Relaxed surfaces of HO7Cd3Hg3CaCl (P-3m1)

Miller indices refer to the conventional cell with roughly a = 3.5 Å, c = 47.8 Å. A slab's termination, or an adsorbate's site, needn't be the most stable one. Unless it was free, the lattice is the bulk crystal's, which may come from another functional.

A (0001) slab (2 Ca, 6 Cd, 2 Cl, 2 H, 6 Hg and 14 O atoms), relaxed in r2SCAN+rVV10:
32
Lattice="3.5208 0 0 -1.7604 3.0491 0 0 0 59.7156" pbc="T T F"
Cl 0 2.033 7.411
Cd 0 0 9.005
O 1.76 1.016 10.124
Hg 1.76 1.016 12.098
O 1.76 1.016 14.07
Cd 0 2.033 15.182
O 0 0 16.296
Hg 0 0 18.266
O 0 0 20.23
Ca 1.76 1.016 21.392
O 0 2.033 22.557
Hg 0 2.033 24.52
O 0 2.033 26.49
Cd 0 0 27.605
O 1.76 1.016 28.696
H 1.76 1.016 29.663
H 0 2.033 30.053
O 0 2.033 31.019
Cd 0 0 32.111
O 1.76 1.016 33.226
Hg 1.76 1.016 35.195
O 1.76 1.016 37.159
Ca 0 2.033 38.323
O 0 0 39.486
Hg 0 0 41.45
O 0 0 43.42
Cd 1.76 1.016 44.533
O 0 2.033 45.646
Hg 0 2.033 47.618
O 0 2.033 49.591
Cd 0 0 50.711
Cl 1.76 1.016 52.305

A (0001) slab (4 Ca, 12 Cd, 4 Cl, 4 H, 12 Hg and 28 O atoms), relaxed in r2SCAN+rVV10 with the first 34 atoms held:
64
Lattice="3.5208 0 0 -1.7604 3.0491 0 0 0 107.393" pbc="T T F"
H 1.76 1.016 29.634
H 0 2.033 30.082
O 0 2.033 31.042
Cd 0 0 32.126
O 1.76 1.016 33.246
Hg 1.76 1.016 35.198
O 1.76 1.016 37.146
Ca 0 2.033 38.305
O 0 0 39.465
Hg 0 0 41.412
O 0 0 43.365
Cd 1.76 1.016 44.48
O 0 2.033 45.594
Hg 0 2.033 47.548
O 0 2.033 49.504
Cd 0 0 50.629
Cl 1.76 1.016 52.206
Cl 0 2.033 55.187
Cd 0 0 56.764
O 1.76 1.016 57.889
Hg 1.76 1.016 59.845
O 1.76 1.016 61.799
Cd 0 2.033 62.913
O 0 0 64.028
Hg 0 0 65.981
O 0 0 67.928
Ca 1.76 1.016 69.088
O 0 2.033 70.247
Hg 0 2.033 72.195
O 0 2.033 74.147
Cd 0 0 75.267
O 1.76 1.016 76.351
H 1.76 1.016 77.311
H 0 2.033 77.759
Cl 0 2.033 7.414
Cd 0 0 9.008
O 1.76 1.016 10.128
Hg 1.76 1.016 12.101
O 1.76 1.016 14.072
Cd 0 2.033 15.183
O 0 0 16.294
Hg 0 0 18.263
O 0 0 20.226
Ca 1.76 1.016 21.385
O 0 2.033 22.544
Hg 0 2.033 24.506
O 0 2.033 26.473
Cd 0 0 27.583
O 1.76 1.016 28.669
O 0 2.033 78.724
Cd 0 0 79.81
O 1.76 1.016 80.92
Hg 1.76 1.016 82.887
O 1.76 1.016 84.849
Ca 0 2.033 86.008
O 0 0 87.167
Hg 0 0 89.13
O 0 0 91.099
Cd 1.76 1.016 92.21
O 0 2.033 93.321
Hg 0 2.033 95.292
O 0 2.033 97.265
Cd 0 0 98.385
Cl 1.76 1.016 99.979
